Relaxed structures from a DFT study of acetylacetone (enol) adsorbed on bare anatase TiO2(101)

They can include metastable forms and reference structures, such as a clean host or a free molecule. Learned potentials proposed many of the starting structures, and made any amorphous part.

A slab (C5H8O98Ti48), relaxed in r2SCAN+rVV10 with the first 36 atoms held:
159
Lattice="11.3252 0 0 0 10.2475 0 0 0 34" pbc="T T F"
O 3.773 1.525 5
O 7.548 1.525 5
O 11.323 1.525 5
O 1.885 6.649 5
O 5.661 6.649 5
O 9.436 6.649 5
O 1.886 3.627 5.66
O 5.661 3.627 5.66
O 9.436 3.627 5.66
O 3.773 8.751 5.66
O 7.548 8.751 5.66
O 11.323 8.751 5.66
Ti 3.774 3.12 5.878
Ti 7.549 3.12 5.878
Ti 11.324 3.12 5.878
Ti 1.886 8.243 5.878
Ti 5.661 8.243 5.878
Ti 9.436 8.243 5.878
Ti 3.773 0.345 6.408
Ti 7.548 0.345 6.408
Ti 11.323 0.345 6.408
O 3.773 5.083 6.402
O 7.548 5.083 6.402
O 11.323 5.083 6.402
Ti 1.885 5.469 6.408
Ti 5.66 5.469 6.408
Ti 9.435 5.469 6.408
O 1.886 10.207 6.402
O 5.661 10.207 6.402
O 9.436 10.207 6.402
O 3.773 2.171 7.378
O 7.549 2.171 7.378
O 11.324 2.171 7.378
O 1.886 7.295 7.378
O 5.661 7.295 7.378
O 9.436 7.295 7.378
O 1.885 5.044 8.449
O 5.661 5.043 8.45
O 9.434 5.042 8.449
O 3.773 10.159 8.458
O 7.547 10.162 8.453
O 11.323 10.161 8.453
Ti 3.774 1.657 9.319
Ti 7.547 1.669 9.322
Ti 11.321 1.666 9.32
Ti 1.885 6.798 9.318
Ti 5.659 6.796 9.321
Ti 9.434 6.796 9.32
O 1.886 2.066 9.373
O 5.659 2.067 9.372
O 9.435 2.068 9.37
O 3.772 7.195 9.371
O 7.547 7.197 9.37
O 11.322 7.195 9.37
O 3.773 3.565 9.934
O 7.547 3.565 9.937
O 11.322 3.565 9.934
Ti 1.887 3.946 9.983
Ti 5.657 3.95 9.987
Ti 9.435 3.95 9.985
O 1.885 8.688 9.951
O 5.659 8.688 9.954
O 9.435 8.688 9.952
Ti 3.772 9.069 10.014
Ti 7.547 9.076 9.996
Ti 11.322 9.074 9.999
O 3.776 0.603 10.848
O 7.548 0.611 10.846
O 11.318 0.607 10.844
O 1.887 5.74 10.844
O 5.656 5.735 10.844
O 9.434 5.733 10.841
O 1.884 3.535 11.941
O 5.66 3.534 11.953
O 9.433 3.533 11.954
O 0.005 8.648 11.972
O 3.765 8.639 11.989
O 7.541 8.656 11.966
Ti 3.774 0.167 12.814
Ti 7.546 0.19 12.817
Ti 11.319 0.183 12.814
Ti 1.885 5.331 12.794
Ti 5.656 5.322 12.806
Ti 9.432 5.32 12.805
O 1.885 0.569 12.851
O 5.659 0.571 12.865
O 9.433 0.573 12.864
O 3.768 5.71 12.871
O 7.545 5.701 12.863
O 11.323 5.711 12.86
O 3.772 2.071 13.414
O 7.546 2.072 13.428
O 11.32 2.07 13.419
Ti 1.888 2.457 13.448
O 5.661 7.194 13.445
O 9.428 7.199 13.42
Ti 5.654 2.47 13.471
Ti 9.436 2.473 13.475
O 1.883 7.183 13.504
Ti 7.546 7.598 13.491
Ti 11.317 7.594 13.512
Ti 3.775 7.585 13.561
O 1.881 4.216 14.32
O 5.652 4.227 14.343
O 9.439 4.229 14.344
O 0.002 9.361 14.359
O 3.767 9.361 14.37
O 7.548 9.353 14.36
O 1.888 1.986 15.396
O 5.652 1.984 15.418
O 9.434 1.983 15.426
O 7.555 7.108 15.439
O 3.853 7.118 15.503
O 11.212 7.123 15.452
Ti 1.887 3.854 16.301
Ti 5.652 3.827 16.369
Ti 9.43 3.815 16.383
O 3.78 4.217 16.392
O 7.546 4.208 16.359
O 11.306 4.206 16.387
Ti 0.005 8.944 16.399
Ti 3.767 8.933 16.404
Ti 7.546 8.94 16.403
O 1.883 9.342 16.388
O 5.661 9.336 16.408
O 9.434 9.336 16.411
Ti 5.654 1.039 16.914
Ti 9.435 1.035 16.922
Ti 1.888 1.07 16.913
O 1.871 5.738 16.885
Ti 7.548 6.157 16.937
Ti 11.298 6.164 16.96
Ti 3.782 6.166 17.075
O 7.546 0.538 17.158
O -0.001 0.55 17.159
O 3.769 0.558 17.156
O 5.68 5.643 17.195
O 9.415 5.636 17.202
O 5.67 2.644 17.795
O 9.427 2.639 17.809
O 1.879 2.684 17.758
O 0.03 7.782 17.815
O 7.546 7.763 17.814
O 3.748 7.82 17.851
H 1.723 5.664 19.029
O 3.282 5.429 19.109
O 0.774 5.392 19.259
H 10.494 3.329 19.723
H 5.074 3.446 19.686
C 3.332 4.567 20.04
C 0.895 4.436 20.166
C 4.662 4.077 20.483
C 10.942 3.832 20.589
C 2.139 4.068 20.625
H 5.339 4.924 20.599
H 10.245 4.614 20.896
H 11.084 3.117 21.394
H 2.207 3.31 21.39
H 4.604 3.505 21.407

A slab (C5H8O98Ti48), relaxed in r2SCAN+rVV10 with the first 36 atoms held:
159
Lattice="11.3252 0 0 0 10.2475 0 0 0 34" pbc="T T F"
O 3.773 1.525 5
O 7.548 1.525 5
O 11.323 1.525 5
O 1.885 6.649 5
O 5.661 6.649 5
O 9.436 6.649 5
O 1.886 3.627 5.66
O 5.661 3.627 5.66
O 9.436 3.627 5.66
O 3.773 8.751 5.66
O 7.548 8.751 5.66
O 11.323 8.751 5.66
Ti 3.774 3.12 5.878
Ti 7.549 3.12 5.878
Ti 11.324 3.12 5.878
Ti 1.886 8.243 5.878
Ti 5.661 8.243 5.878
Ti 9.436 8.243 5.878
Ti 3.773 0.345 6.408
Ti 7.548 0.345 6.408
Ti 11.323 0.345 6.408
O 3.773 5.083 6.402
O 7.548 5.083 6.402
O 11.323 5.083 6.402
Ti 1.885 5.469 6.408
Ti 5.66 5.469 6.408
Ti 9.435 5.469 6.408
O 1.886 10.207 6.402
O 5.661 10.207 6.402
O 9.436 10.207 6.402
O 3.773 2.171 7.378
O 7.549 2.171 7.378
O 11.324 2.171 7.378
O 1.886 7.295 7.378
O 5.661 7.295 7.378
O 9.436 7.295 7.378
O 3.773 10.166 8.449
O 11.323 10.168 8.45
O 1.885 5.037 8.453
O 5.661 5.039 8.453
O 9.435 5.035 8.458
O 7.547 10.166 8.45
Ti 3.772 1.672 9.32
Ti 7.548 1.672 9.32
Ti 11.322 1.673 9.318
Ti 1.886 6.79 9.321
Ti 5.66 6.793 9.322
Ti 9.433 6.781 9.319
O 1.885 2.071 9.37
O 5.66 2.073 9.37
O 9.435 2.071 9.371
O 3.772 7.191 9.37
O 7.548 7.19 9.372
O 11.321 7.19 9.372
O 1.885 8.688 9.935
O 5.66 8.688 9.937
O 9.434 8.688 9.934
O 3.772 3.564 9.952
O 7.548 3.564 9.953
O 11.322 3.565 9.95
Ti 9.435 3.945 10.014
Ti 1.885 3.95 9.998
Ti 5.66 3.952 9.995
Ti 3.772 9.074 9.985
Ti 7.55 9.073 9.987
Ti 11.32 9.069 9.984
O 3.772 0.609 10.841
O 7.55 0.611 10.843
O 11.319 0.615 10.844
O 1.888 5.731 10.845
O 5.658 5.734 10.846
O 9.431 5.727 10.848
O 11.321 8.659 11.941
O 1.875 3.524 11.972
O 5.664 3.532 11.965
O 9.44 3.515 11.989
O 3.772 8.656 11.954
O 7.546 8.658 11.953
Ti 3.772 0.195 12.806
Ti 7.547 0.197 12.805
Ti 11.319 0.206 12.795
Ti 1.885 5.307 12.815
Ti 5.658 5.313 12.817
Ti 9.431 5.29 12.813
O 1.881 0.586 12.86
O 5.66 0.577 12.862
O 9.436 0.585 12.872
O 3.771 5.696 12.864
O 7.546 5.693 12.864
O 11.32 5.692 12.851
O 3.775 2.075 13.419
O 7.543 2.069 13.446
O 1.884 7.193 13.42
O 5.658 7.195 13.428
O 9.432 7.194 13.413
Ti 11.316 7.581 13.449
O 11.322 2.059 13.502
Ti 1.887 2.47 13.509
Ti 5.658 2.473 13.49
Ti 3.769 7.597 13.475
Ti 7.551 7.592 13.469
Ti 9.43 2.46 13.561
O 7.55 9.35 14.342
O 11.322 9.339 14.321
O 3.764 9.351 14.345
O 1.877 4.235 14.36
O 5.655 4.229 14.359
O 9.436 4.236 14.369
O 5.645 1.984 15.437
O 3.768 7.105 15.428
O 7.551 7.106 15.416
O 11.315 7.108 15.397
O 1.987 1.997 15.45
O 9.355 1.993 15.502
Ti 11.313 8.975 16.304
Ti 1.872 3.816 16.402
Ti 5.657 3.814 16.403
Ti 9.435 3.808 16.401
O 3.768 4.209 16.412
O 7.541 4.211 16.406
O 11.32 4.216 16.389
Ti 3.772 8.935 16.385
Ti 7.55 8.95 16.365
O 1.895 9.326 16.385
O 5.655 9.328 16.36
O 9.422 9.341 16.389
O 0.007 0.608 16.902
Ti 5.652 1.032 16.935
Ti 3.767 6.156 16.923
Ti 7.549 6.162 16.913
Ti 11.315 6.191 16.912
Ti 1.902 1.036 16.954
Ti 9.417 1.042 17.079
O 3.785 0.509 17.2
O 7.519 0.519 17.188
O 1.878 5.67 17.162
O 5.656 5.66 17.157
O 9.433 5.681 17.153
O 1.845 2.648 17.817
O 5.657 2.637 17.813
O 9.45 2.699 17.849
O 3.772 7.759 17.812
O 7.534 7.767 17.792
O 11.322 7.804 17.759
O 9.864 0.314 19.1
H 0.125 0.508 19.05
O 1.052 0.199 19.304
H 2.569 8.332 19.739
H 7.991 8.637 19.694
C 9.768 9.707 20.035
C 0.873 9.479 20.188
C 8.413 9.283 20.473
H 7.768 10.16 20.546
C 2.117 8.812 20.616
C 10.933 9.154 20.625
H 2.834 9.553 20.974
H 1.929 8.069 21.387
H 10.825 8.39 21.38
H 8.435 8.744 21.418

A slab (C5H8O98Ti48), relaxed in r2SCAN+rVV10 with the first 36 atoms held:
159
Lattice="11.3252 0 0 0 10.2475 0 0 0 34" pbc="T T F"
O 3.773 1.525 5
O 7.548 1.525 5
O 11.323 1.525 5
O 1.885 6.649 5
O 5.661 6.649 5
O 9.436 6.649 5
O 1.886 3.627 5.66
O 5.661 3.627 5.66
O 9.436 3.627 5.66
O 3.773 8.751 5.66
O 7.548 8.751 5.66
O 11.323 8.751 5.66
Ti 3.774 3.12 5.878
Ti 7.549 3.12 5.878
Ti 11.324 3.12 5.878
Ti 1.886 8.243 5.878
Ti 5.661 8.243 5.878
Ti 9.436 8.243 5.878
Ti 3.773 0.345 6.408
Ti 7.548 0.345 6.408
Ti 11.323 0.345 6.408
O 3.773 5.083 6.402
O 7.548 5.083 6.402
O 11.323 5.083 6.402
Ti 1.885 5.469 6.408
Ti 5.66 5.469 6.408
Ti 9.435 5.469 6.408
O 1.886 10.207 6.402
O 5.661 10.207 6.402
O 9.436 10.207 6.402
O 3.773 2.171 7.378
O 7.549 2.171 7.378
O 11.324 2.171 7.378
O 1.886 7.295 7.378
O 5.661 7.295 7.378
O 9.436 7.295 7.378
O 3.773 10.168 8.448
O 11.322 10.166 8.449
O 1.886 5.037 8.453
O 5.661 5.036 8.457
O 9.435 5.039 8.454
O 7.55 10.166 8.45
Ti 3.774 1.674 9.317
Ti 7.548 1.671 9.321
Ti 11.323 1.672 9.321
Ti 1.884 6.79 9.321
Ti 5.664 6.782 9.319
Ti 9.436 6.793 9.323
O 1.886 2.072 9.37
O 5.661 2.071 9.371
O 9.436 2.073 9.371
O 3.774 7.189 9.371
O 7.548 7.191 9.371
O 11.323 7.191 9.37
O 1.885 8.688 9.934
O 5.662 8.688 9.934
O 9.436 8.689 9.939
O 3.773 3.565 9.95
O 7.548 3.564 9.953
O 11.323 3.564 9.952
Ti 5.661 3.946 10.011
Ti 1.885 3.95 9.999
Ti 9.435 3.953 9.996
Ti 3.776 9.068 9.98
Ti 7.546 9.074 9.988
Ti 11.324 9.075 9.987
O -0.001 0.609 10.842
O 3.775 0.614 10.842
O 7.546 0.611 10.844
O 1.881 5.731 10.845
O 5.666 5.728 10.848
O 9.437 5.735 10.847
O 3.774 8.656 11.936
O 1.892 3.524 11.973
O 5.657 3.517 11.985
O 9.432 3.533 11.968
O 7.549 8.656 11.955
O 11.322 8.655 11.956
Ti 3.774 0.205 12.789
Ti 7.548 0.194 12.81
Ti 11.322 0.193 12.809
Ti 1.882 5.307 12.815
Ti 5.666 5.294 12.814
Ti 9.436 5.314 12.819
O 3.774 5.691 12.848
O 1.888 0.585 12.86
O 5.659 0.583 12.869
O 9.435 0.579 12.861
O 7.549 5.695 12.867
O 11.323 5.696 12.866
O 7.551 2.069 13.447
O 11.32 2.074 13.426
O 1.885 7.193 13.42
O 5.663 7.194 13.417
O 9.436 7.195 13.433
Ti 3.777 7.578 13.444
O 3.772 2.059 13.491
Ti 1.882 2.469 13.509
Ti 5.664 2.461 13.548
Ti 9.436 2.474 13.491
Ti -0.001 7.599 13.479
Ti 7.545 7.596 13.477
O 3.77 9.335 14.314
O 0.001 9.352 14.346
O 7.549 9.351 14.344
O 1.89 4.235 14.362
O 5.657 4.236 14.366
O 9.438 4.229 14.363
O 9.45 1.986 15.44
O 0.002 7.106 15.431
O 3.776 7.099 15.394
O 7.544 7.109 15.427
O 1.796 1.997 15.454
O 5.726 1.992 15.487
Ti 3.777 8.963 16.29
Ti 1.894 3.82 16.399
Ti 5.658 3.808 16.398
Ti 9.434 3.816 16.405
O 3.772 4.212 16.394
O 7.551 4.21 16.409
O 11.324 4.207 16.416
Ti 7.547 8.943 16.389
Ti 11.323 8.933 16.396
O 1.872 9.327 16.381
O 5.672 9.339 16.376
O 9.439 9.332 16.367
O 3.761 0.586 16.9
Ti 9.442 1.031 16.933
Ti 0 6.16 16.929
Ti 3.778 6.193 16.918
Ti 7.543 6.166 16.927
Ti 1.872 1.033 16.957
Ti 5.671 1.021 17.04
O 7.571 0.528 17.182
O 11.312 0.517 17.203
O 1.89 5.668 17.162
O 5.658 5.675 17.158
O 9.436 5.657 17.165
O 9.431 2.635 17.822
O 1.911 2.652 17.824
O 5.651 2.687 17.837
O 3.773 7.808 17.754
O 7.558 7.768 17.804
O 11.314 7.76 17.811
H 3.613 -0.001 18.999
O 5.214 0.299 19.101
O 2.676 0.233 19.292
H 6.945 2.227 19.871
C 5.248 1.023 20.143
H 1.048 2.148 20.12
C 2.808 1.038 20.334
H 7.273 0.683 20.642
C 6.57 1.518 20.615
C 4.051 1.383 20.816
C 1.526 1.524 20.882
H 0.861 0.68 21.072
H 6.516 2.003 21.587
H 4.107 2.015 21.689
H 1.671 2.103 21.79

A slab (C5H8O98Ti48), relaxed in r2SCAN+rVV10 with the first 36 atoms held:
159
Lattice="11.3252 0 0 0 10.2475 0 0 0 34" pbc="T T F"
O 3.773 1.525 5
O 7.548 1.525 5
O 11.323 1.525 5
O 1.885 6.649 5
O 5.661 6.649 5
O 9.436 6.649 5
O 1.886 3.627 5.66
O 5.661 3.627 5.66
O 9.436 3.627 5.66
O 3.773 8.751 5.66
O 7.548 8.751 5.66
O 11.323 8.751 5.66
Ti 3.774 3.12 5.878
Ti 7.549 3.12 5.878
Ti 11.324 3.12 5.878
Ti 1.886 8.243 5.878
Ti 5.661 8.243 5.878
Ti 9.436 8.243 5.878
Ti 3.773 0.345 6.408
Ti 7.548 0.345 6.408
Ti 11.323 0.345 6.408
O 3.773 5.083 6.402
O 7.548 5.083 6.402
O 11.323 5.083 6.402
Ti 1.885 5.469 6.408
Ti 5.66 5.469 6.408
Ti 9.435 5.469 6.408
O 1.886 10.207 6.402
O 5.661 10.207 6.402
O 9.436 10.207 6.402
O 3.773 2.171 7.378
O 7.549 2.171 7.378
O 11.324 2.171 7.378
O 1.886 7.295 7.378
O 5.661 7.295 7.378
O 9.436 7.295 7.378
O 1.886 5.043 8.45
O 5.661 5.042 8.447
O 9.436 5.043 8.449
O 3.772 10.162 8.452
O 7.55 10.162 8.452
O 11.324 10.158 8.461
Ti 3.772 1.67 9.322
Ti 7.549 1.669 9.321
Ti 11.324 1.653 9.32
Ti 1.885 6.796 9.32
Ti 5.661 6.796 9.32
Ti 9.438 6.796 9.319
O 1.884 2.066 9.372
O 5.661 2.068 9.369
O 9.437 2.066 9.372
O 3.774 7.196 9.37
O 7.549 7.195 9.37
O 11.324 7.194 9.373
O 3.773 3.565 9.936
O 7.549 3.565 9.936
O 11.324 3.564 9.934
O 5.661 8.688 9.95
Ti 1.881 3.948 9.985
Ti 5.661 3.95 9.983
Ti 9.44 3.947 9.985
O 1.886 8.687 9.953
O 9.437 8.687 9.952
Ti -0.001 9.068 10.021
Ti 3.773 9.077 9.992
Ti 7.55 9.076 9.993
O 3.774 0.61 10.844
O 7.547 0.609 10.845
O 1.882 5.735 10.844
O 5.662 5.732 10.839
O 9.442 5.735 10.844
O 11.323 0.603 10.852
O 1.883 3.532 11.949
O 9.438 3.531 11.948
O 5.661 3.53 11.95
O -0.001 8.638 11.995
O 3.768 8.654 11.963
O 7.557 8.652 11.964
Ti 3.772 0.19 12.816
Ti 7.548 0.188 12.816
Ti 11.323 0.159 12.818
Ti 1.885 5.32 12.803
Ti 5.663 5.316 12.803
Ti 9.44 5.321 12.8
O 1.883 0.568 12.861
O 5.66 0.57 12.861
O 9.437 0.566 12.862
O 0 5.701 12.878
O 3.774 5.706 12.854
O 7.551 5.704 12.855
O 3.773 2.069 13.424
O 7.548 2.069 13.422
O 11.323 2.069 13.421
O 5.663 7.196 13.424
Ti 1.878 2.464 13.465
Ti 5.661 2.471 13.471
Ti 9.443 2.462 13.463
O 1.887 7.186 13.468
O 9.438 7.185 13.468
Ti 3.775 7.595 13.483
Ti 7.549 7.594 13.488
Ti 0 7.576 13.576
O 1.895 4.221 14.336
O 5.662 4.224 14.339
O 9.43 4.219 14.334
O -0.001 9.354 14.377
O 3.768 9.355 14.359
O 7.547 9.352 14.358
O 1.88 1.978 15.411
O 5.662 1.973 15.424
O 9.435 1.974 15.411
O 3.813 7.113 15.425
O 7.521 7.108 15.433
O 0.001 7.103 15.514
Ti 9.442 3.83 16.343
Ti 1.883 3.833 16.353
Ti 5.666 3.798 16.382
O -0.001 4.221 16.354
O 3.784 4.197 16.36
O 7.543 4.199 16.361
Ti 3.766 8.935 16.398
Ti 7.551 8.936 16.4
Ti 11.318 8.908 16.406
O 1.884 9.322 16.415
O 5.659 9.322 16.408
O 9.434 9.329 16.403
Ti 1.874 1.045 16.914
Ti 5.66 1.028 16.923
Ti 9.443 1.045 16.918
Ti 3.791 6.146 16.906
Ti 7.536 6.154 16.927
O 1.92 5.664 17.113
O 9.411 5.653 17.132
Ti 11.308 6.132 17.112
O 3.769 0.53 17.159
O 7.55 0.534 17.157
O 11.322 0.546 17.154
O 5.664 5.633 17.179
O 5.661 2.629 17.802
O 1.887 2.654 17.782
O 9.448 2.663 17.777
O 3.761 7.744 17.808
O 7.552 7.754 17.809
O 11.302 7.804 17.863
O 0.071 5.193 19.047
H 10.978 3.393 19.293
H 2.05 7.055 19.408
O 11.187 2.669 19.927
C 0.844 5.407 20.031
C 1.416 6.768 20.252
H 0.606 7.498 20.272
C 0.716 3.078 20.829
C 1.178 4.371 20.933
H 1.749 1.275 21.169
H 1.995 6.814 21.172
C 1.157 1.994 21.742
H 1.86 4.595 21.738
H 0.29 1.458 22.13
H 1.76 2.376 22.561

A slab (C5H8O98Ti48), relaxed in r2SCAN+rVV10 with the first 36 atoms held:
159
Lattice="11.3252 0 0 0 10.2475 0 0 0 34" pbc="T T F"
O 3.773 1.525 5
O 7.548 1.525 5
O 11.323 1.525 5
O 1.885 6.649 5
O 5.661 6.649 5
O 9.436 6.649 5
O 1.886 3.627 5.66
O 5.661 3.627 5.66
O 9.436 3.627 5.66
O 3.773 8.751 5.66
O 7.548 8.751 5.66
O 11.323 8.751 5.66
Ti 3.774 3.12 5.878
Ti 7.549 3.12 5.878
Ti 11.324 3.12 5.878
Ti 1.886 8.243 5.878
Ti 5.661 8.243 5.878
Ti 9.436 8.243 5.878
Ti 3.773 0.345 6.408
Ti 7.548 0.345 6.408
Ti 11.323 0.345 6.408
O 3.773 5.083 6.402
O 7.548 5.083 6.402
O 11.323 5.083 6.402
Ti 1.885 5.469 6.408
Ti 5.66 5.469 6.408
Ti 9.435 5.469 6.408
O 1.886 10.207 6.402
O 5.661 10.207 6.402
O 9.436 10.207 6.402
O 3.773 2.171 7.378
O 7.549 2.171 7.378
O 11.324 2.171 7.378
O 1.886 7.295 7.378
O 5.661 7.295 7.378
O 9.436 7.295 7.378
O 3.772 10.164 8.45
O 7.548 10.165 8.45
O 1.884 5.04 8.451
O 5.66 5.039 8.451
O 9.435 5.037 8.455
O 11.323 10.164 8.452
Ti 3.772 1.67 9.321
Ti 7.547 1.67 9.319
Ti 11.322 1.669 9.322
Ti 1.884 6.793 9.322
Ti 5.66 6.793 9.321
Ti 9.437 6.786 9.32
O 1.885 2.07 9.37
O 5.66 2.071 9.369
O 9.435 2.069 9.371
O 3.772 7.192 9.37
O 7.549 7.191 9.371
O 11.322 7.191 9.372
O 3.772 3.565 9.946
O 7.547 3.564 9.947
O 11.322 3.564 9.947
O 1.885 8.688 9.941
O 5.66 8.688 9.939
O 9.436 8.687 9.94
Ti 9.435 3.946 10.003
Ti 1.884 3.951 9.992
Ti 5.66 3.951 9.991
Ti 3.772 9.074 9.988
Ti 7.55 9.072 9.987
Ti 11.321 9.075 9.992
O 3.772 0.608 10.842
O 7.548 0.611 10.843
O 11.319 0.61 10.845
O 1.885 5.732 10.845
O 5.658 5.732 10.844
O 9.438 5.727 10.847
O 1.878 3.527 11.961
O 5.662 3.526 11.962
O 9.433 3.517 11.976
O 3.772 8.652 11.957
O 7.547 8.653 11.951
O 11.324 8.654 11.96
Ti 3.77 0.189 12.81
Ti 7.546 0.193 12.804
Ti 11.318 0.189 12.815
Ti 1.884 5.311 12.814
Ti 5.658 5.31 12.814
Ti 9.438 5.297 12.81
O 1.882 0.576 12.858
O 5.659 0.576 12.858
O 9.432 0.576 12.865
O 3.772 5.696 12.861
O 7.549 5.693 12.856
O 11.322 5.693 12.866
O 3.77 2.069 13.431
O 1.884 7.191 13.433
O 5.659 7.191 13.429
O 9.437 7.19 13.424
O 7.545 2.063 13.457
O 11.32 2.064 13.454
Ti 1.883 2.468 13.485
Ti 5.657 2.469 13.487
Ti 9.433 2.459 13.526
Ti 3.772 7.593 13.48
Ti 7.551 7.584 13.467
Ti 11.319 7.593 13.483
O 3.768 9.347 14.347
O 7.549 9.344 14.339
O 1.887 4.224 14.353
O 5.66 4.226 14.353
O 9.436 4.222 14.359
O 11.316 9.348 14.351
O 1.89 1.974 15.43
O 5.635 1.98 15.432
O 3.77 7.098 15.429
O 7.556 7.095 15.406
O 11.32 7.105 15.43
O 9.435 1.965 15.481
Ti 1.887 3.81 16.392
Ti 5.664 3.806 16.397
Ti 9.437 3.807 16.389
O 0.002 4.201 16.393
O 3.774 4.197 16.393
O 7.545 4.196 16.387
Ti 3.768 8.927 16.391
Ti 7.546 8.941 16.352
Ti 11.314 8.938 16.396
O 1.882 9.321 16.381
O 5.652 9.324 16.371
O 9.432 9.337 16.403
Ti 1.886 1.026 16.928
Ti 5.647 1.026 16.928
Ti 3.774 6.152 16.929
Ti 7.551 6.159 16.915
Ti 11.32 6.158 16.929
Ti 9.425 1.028 17.03
O 7.528 0.531 17.13
O 9.434 5.66 17.143
O 0.006 0.529 17.174
O 3.767 0.516 17.172
O 5.661 5.649 17.152
O 1.887 5.651 17.156
O 1.892 2.632 17.802
O 5.668 2.627 17.81
O 9.442 2.684 17.827
O 3.781 7.755 17.804
O 7.524 7.766 17.764
O 11.317 7.759 17.802
H 6.368 9.018 19.446
H 11.072 2.39 19.624
H 8.705 1.46 19.746
C 9.154 0.481 19.828
H 6.521 0.514 19.869
H 1.104 1.308 20.046
C 10.51 0.391 20.125
C 8.322 9.579 20.074
C 6.83 9.745 20.117
C 0.071 1.572 20.264
O 8.822 8.463 20.319
H 10.283 8.805 20.342
O 11.063 9.486 20.373
H 6.485 9.51 21.126
H 0.032 1.909 21.304
